Relaxed structures from a DFT study of the aqueous cleavage of the Si-Si bond of Si(OSiH3)(SiH3)2-SiH3 (a cluster model of silicon under its native oxide) by water; 3 further explicit waters

They can include metastable forms and fragments. Learned potentials proposed many of the starting structures.

The reactants' complex (20 H, 5 O and 5 Si atoms, singlet), relaxed in B3LYP-D4 in a continuum of water:
30
pbc="F F F"
Si 2.755 -1.388 -1.344
O 1.443 -0.513 -0.829
Si 0.951 1.093 -0.763
Si -0.573 1.484 -2.509
Si 2.799 2.537 -0.993
Si -0.075 1.499 1.315
O -3.085 -1.162 -0.16
O -0.611 -2.281 0.114
O -0.785 -2.065 2.865
O -3.31 -1.004 2.578
H 2.609 -1.71 -2.783
H 2.802 -2.632 -0.545
H 3.985 -0.586 -1.135
H -0.996 2.91 -2.479
H 0.045 1.193 -3.83
H -1.778 0.627 -2.349
H 2.285 3.932 -0.98
H 3.763 2.369 0.125
H 3.512 2.3 -2.276
H -0.114 2.97 1.533
H -1.462 0.978 1.355
H 0.71 0.87 2.411
H -2.167 -1.539 -0.151
H -2.996 -0.301 -0.595
H 0.096 -1.695 -0.217
H -0.563 -2.213 1.098
H -0.207 -1.382 3.238
H -1.69 -1.665 2.863
H -4.019 -1.604 2.855
H -3.325 -1.024 1.588

The products' complex (20 H, 5 O and 5 Si atoms, singlet), relaxed in B3LYP-D4 in a continuum of water:
30
pbc="F F F"
Si 0.122 -2.282 -1.982
O -0.484 -0.926 -1.27
Si -1.513 -0.314 -0.13
Si -3.201 -1.902 0.289
Si -2.331 1.736 -0.947
Si 2.17 1.096 -1.606
O 0.286 2.243 1.994
O -0.695 -0.107 1.292
O 2.828 1.254 2.134
O 1.819 -1.264 1.661
H 1.259 -2.804 -1.186
H 0.585 -1.927 -3.342
H -0.94 -3.316 -2.06
H -2.618 -3.154 0.846
H -4.178 -1.36 1.271
H -3.932 -2.241 -0.961
H -1.229 2.663 -1.313
H -3.159 1.487 -2.158
H -3.188 2.395 0.075
H 3.375 1.956 -1.724
H 1.481 1.049 -2.918
H 2.591 -0.271 -1.217
H 1.236 1.988 2.119
H -0.025 2.516 2.871
H 2.131 -1.595 0.805
H -0.363 0.805 1.553
H 2.562 0.312 1.989
H 3.252 1.267 3.006
H 1.265 1.662 -0.584
H 0.897 -0.965 1.492

An intermediate (20 H, 5 O and 5 Si atoms, singlet), relaxed in B3LYP-D4 in a continuum of water:
30
pbc="F F F"
Si 3.501 -2.118 -1.003
O 2.493 -0.86 -0.792
Si 0.807 -0.571 -0.215
Si -0.256 -1.866 -1.862
Si 1.14 1.718 -0.608
Si 1.13 -1.421 1.952
O -1.059 -0.136 0.417
O -2.921 2.992 0.649
O -1.396 1.759 2.18
O -2.739 1.202 -1.063
H 2.861 -3.41 -0.624
H 4.728 -1.962 -0.174
H 3.929 -2.224 -2.425
H -0.974 -0.989 -2.834
H -1.288 -2.776 -1.284
H 0.676 -2.714 -2.662
H -0.028 2.611 -0.382
H 2.247 2.227 0.254
H 1.58 1.932 -2.018
H 0.037 -2.354 2.356
H 1.123 -0.316 2.955
H 2.418 -2.153 2.132
H -1.549 -0.918 0.716
H -1.233 0.967 1.565
H -2.906 2.282 -0.152
H -3.831 3.05 0.989
H -2.315 2.528 1.392
H -1.814 1.4 2.978
H -2.062 0.631 -0.562
H -2.298 1.491 -1.877

An intermediate (20 H, 5 O and 5 Si atoms, singlet), relaxed in B3LYP-D4 in a continuum of water:
30
pbc="F F F"
Si 0.121 -0.404 -2.913
O -0.158 -0.675 -1.299
Si -1.352 -0.414 -0.154
Si -1.415 -2.362 1.164
Si -3.389 0.084 -1.221
Si 0.878 -0.006 3.214
O 2.381 -0.766 0.014
O -0.94 0.91 0.748
O 0.608 2.779 -0.434
O 2.835 1.668 -0.462
H -1.011 0.371 -3.476
H 0.238 -1.706 -3.607
H 1.383 0.357 -3.047
H -2.046 -3.452 0.367
H -0.053 -2.812 1.553
H -2.231 -2.155 2.389
H -3.363 1.436 -1.839
H -3.694 -0.918 -2.276
H -4.476 0.048 -0.206
H 0.406 -0.949 4.309
H 1.675 0.961 4.076
H 2.063 -0.854 2.737
H 2.212 -0.855 0.975
H 1.507 -0.9 -0.41
H 2.677 0.654 -0.24
H -0.375 0.686 1.599
H 1.889 2.158 -0.46
H 0.278 2.933 -1.334
H -0.023 2.132 -0.018
H 3.378 2.051 0.25
